Relaxed crystal structures

U2Rh3Ge5 (Cmc21), relaxed in r2SCAN:
{"group": "Cmc2_1", "cell": {"a": 4.287, "b": 24.706, "c": 6.715}, "sites": [["U", "4a", 0, 0.021, 0], ["U", "4a", 0, 0.3284, 0.0048], ["Rh", "4a", 0, 0.106, 0.7429], ["Rh", "4a", 0, 0.2797, 0.5182], ["Rh", "4a", 0, 0.4469, 0.7774], ["Ge", "4a", 0, 0.0982, 0.3643], ["Ge", "4a", 0, 0.2079, 0.8067], ["Ge", "4a", 0, 0.2099, 0.2289], ["Ge", "4a", 0, 0.3805, 0.4802], ["Ge", "4a", 0, 0.45, 0.1652]]}

URh2Sn (Pnma), relaxed in r2SCAN:
{"group": "Pnma", "cell": {"a": 9.832, "b": 4.411, "c": 6.991}, "sites": [["U", "4c", 0.0994, 0.25, 0.1891], ["Rh", "4c", 0.322, 0.25, 0.4165], ["Rh", "4c", 0.3918, 0.25, 0.9702], ["Sn", "4c", 0.1417, 0.25, 0.7055]]}

UMg2Rh5 (I4/mmm), relaxed in r2SCAN:
{"group": "I4/mmm", "cell": {"a": 4.138, "c": 14.317}, "sites": [["U", "2a", 0, 0, 0], ["Mg", "4e", 0, 0, 0.2504], ["Rh", "2b", 0, 0, 0.5], ["Rh", "8g", 0, 0.5, 0.1273]]}

Mg (Fm-3m), relaxed in r2SCAN:
{"group": "Fm-3m", "cell": {"a": 4.497}, "sites": [["Mg", "4a", 0, 0, 0]]}

URhGe (Pnma), relaxed in r2SCAN:
{"group": "Pnma", "cell": {"a": 6.931, "b": 4.469, "c": 7.373}, "sites": [["U", "4c", 0.0136, 0.25, 0.2085], ["Rh", "4c", 0.2857, 0.25, 0.9229], ["Ge", "4c", 0.1905, 0.25, 0.5879]]}

U2RhGe2 (C2/m), relaxed in r2SCAN:
{"group": "C2/m", "cell": {"a": 10.474, "b": 4.281, "c": 10.572, "beta": 117.26}, "sites": [["U", "4i", 0.0131, 0, 0.331], ["U", "4i", 0.19, 0, 0.1239], ["Rh", "4i", 0.2735, 0, 0.6686], ["Ge", "4i", 0.3584, 0, 0.4472], ["Ge", "4i", 0.4737, 0, 0.1153]]}

UFeRh2 (P4/mmm), relaxed in r2SCAN:
{"group": "P4/mmm", "cell": {"a": 4.055, "c": 3.846}, "sites": [["U", "1a", 0, 0, 0], ["Fe", "1c", 0.5, 0.5, 0], ["Rh", "2e", 0, 0.5, 0.5]]}

UFeRh2 (Fm-3m), relaxed in r2SCAN:
{"group": "Fm-3m", "cell": {"a": 6.424}, "sites": [["U", "4a", 0, 0, 0], ["Fe", "4b", 0.5, 0.5, 0.5], ["Rh", "8c", 0.25, 0.25, 0.25]]}

URh2Sn (I4/mmm), relaxed in r2SCAN:
{"group": "I4/mmm", "cell": {"a": 4.581, "c": 7.139}, "sites": [["U", "2a", 0, 0, 0], ["Rh", "4d", 0, 0.5, 0.25], ["Sn", "2b", 0, 0, 0.5]]}
